Relaxed structures: R-3m Ge4As2Te7(0001) on P63/mmc InSe(0001)

1 cell of Ge4As2Te7(0001) on 1 of InSe(0001), with [11-20] along [11-20]; the film is strained by −2.8% and −2.8% in the plane and +2.9% along its normal. The learned potential PET-MAD placed the film on the substrate, for up to three pairs of terminations. DFT then relaxed up to 6 Å on each side of the interface, with the rest of the substrate held and the rest of the film rigid, and the same atoms of each slab alone.

The interface (2 As, 4 Ge, 6 In, 6 Se and 7 Te atoms), relaxed in r2SCAN+rVV10:
25
Lattice="4.0256 0 0 -2.0128 3.4863 0 0 0 60.48" pbc="T T F"
Se 0.006 2.33 6.919
In 2.019 1.17 8.188
In 2.013 1.162 10.986
Se 0 2.324 12.254
Se 2.013 1.162 15.383
In 0 2.324 16.65
In 0 2.324 19.441
Se 2.013 1.162 20.709
Se 0 2.324 23.838
In 2.012 1.162 25.102
In 1.998 1.157 27.89
Se -0.015 2.319 29.163
Te 1.957 1.155 32.393
As -0.068 2.296 33.956
Te 1.959 3.475 35.84
Ge 1.947 1.136 37.57
Te -0.069 2.325 39.395
Ge 1.947 3.468 41.174
Te 1.943 1.169 42.966
Ge -0.066 2.307 44.791
Te 3.955 0.001 46.529
Ge 1.947 1.138 48.383
Te -0.067 2.322 50.087
As 1.952 3.46 51.972
Te 1.944 1.161 53.565

The strained slab of R-3m Ge4As2Te7(0001) alone (2 As, 4 Ge and 7 Te atoms), relaxed in r2SCAN+rVV10:
13
Lattice="4.0256 0 0 -2.0128 3.4863 0 0 0 34.56" pbc="T T F"
Te 1.95 1.15 6.702
As -0.075 2.288 8.263
Te 1.954 3.469 10.148
Ge 1.946 1.129 11.878
Te -0.071 2.318 13.703
Ge 1.946 3.461 15.482
Te 1.941 1.162 17.274
Ge -0.068 2.3 19.099
Te 1.94 3.48 20.837
Ge 1.945 1.131 22.691
Te -0.069 2.315 24.395
As 1.95 3.453 26.28
Te 1.942 1.155 27.873
